Relaxed point defects in SrZnO2 (Pnma)

Each is one defect in a periodic cell, named by the atoms that it adds and removes. Nearby atoms may have rearranged, and its site needn't be the most stable one. Unless it was free, the lattice is the bulk crystal's, which may come from another functional.

One Sr vacancy (O48Sr23Zn24, charge -2), relaxed in r2SCAN:
95
Lattice="-5.8184 -10.0089 0 5.8184 -10.0089 0 -5.8184 0 11.3287" pbc="T T T"
O 1.2 -17.514 0.391
O 1.587 -7.503 0.431
O 1.515 -14.195 0.459
O -4.303 -10.822 0.458
O 1.504 -10.828 0.456
O 1.505 -4.179 0.456
Sr -1.73 -17.515 1.467
Zn 1.253 -15.904 1.507
Sr -1.792 -14.143 1.491
Zn -4.613 -12.502 1.472
Zn 1.204 -12.514 1.471
Sr 4.025 -10.872 1.49
Sr -1.777 -10.632 1.469
Zn -4.566 -9.115 1.508
Zn 1.17 -9.121 1.476
Zn 1.171 -5.885 1.477
Sr -1.779 -4.378 1.469
O -0.286 -15.839 2.75
O -0.286 -12.497 2.724
O -0.287 -2.513 2.722
O -0.189 -9.255 2.831
O -6.104 -9.18 2.752
O -0.187 -5.751 2.833
O -3.169 -15.859 2.901
O -3.196 -12.508 2.908
O 2.62 -12.509 2.908
O 2.649 -9.159 2.9
O -3.269 -9.253 3.009
O -3.268 -5.757 3.007
Zn -1.705 -12.457 4.149
Zn -1.69 -9.095 4.087
Zn -1.69 -5.913 4.087
Zn -1.706 -2.554 4.149
Zn -1.706 -19.181 4.184
Zn -1.705 -15.849 4.184
Sr -4.664 -14.175 4.165
Sr 1.09 -14.171 4.169
Sr -4.729 -10.854 4.169
Sr 1.152 -10.837 4.164
Sr -4.671 -7.501 4.187
Sr 1.115 -7.507 4.155
O -1.393 -17.515 5.228
O -1.414 -14.159 5.192
O -7.233 -10.861 5.192
O -1.395 -10.82 5.201
O -1.388 -7.504 5.217
O -1.394 -4.189 5.201
O -4.42 -15.847 6.126
O -4.438 -12.508 6.126
O 1.399 -9.173 6.127
O -4.438 -2.503 6.123
O -4.465 -9.17 6.154
O -4.465 -5.841 6.156
Zn -4.108 -14.179 7.137
Sr -6.934 -12.518 7.118
Sr -1.116 -12.501 7.117
Zn -4.105 -10.843 7.139
Sr -1.12 -9.168 7.12
Sr -1.121 -5.841 7.121
Zn -4.105 -4.167 7.139
Zn -4.109 -0.833 7.137
Zn -4.102 -17.514 7.151
Sr -6.946 -9.168 7.201
Zn -4.145 -7.506 7.179
Sr -6.946 -5.842 7.2
O -2.621 -14.137 8.374
O -8.44 -10.881 8.374
O -2.615 -10.839 8.388
O -8.446 -7.504 8.419
O -2.628 -7.505 8.392
O -2.615 -4.17 8.388
O -5.546 -17.513 8.566
O -5.521 -14.185 8.587
O -5.518 -10.877 8.574
O 0.297 -10.833 8.587
O -5.552 -7.504 8.637
O -5.519 -4.132 8.574
Zn -7.012 -14.189 9.835
Sr -4.012 -12.514 9.843
Zn -7.009 -10.903 9.82
Zn -1.194 -10.829 9.834
Sr -4.031 -9.176 9.845
Zn -1.187 -7.505 9.848
Sr -4.03 -5.832 9.845
Zn -7.009 -4.105 9.82
Sr -4.011 -2.495 9.842
Sr -4.007 -15.86 9.859
Sr -9.825 -9.158 9.858
Zn -7.014 -7.504 10.031
O -7.377 -15.837 10.842
O -7.344 -9.251 10.76
O -1.559 -9.181 10.842
O -7.344 -5.757 10.76
O -7.347 -12.531 10.858
O -1.529 -12.485 10.858
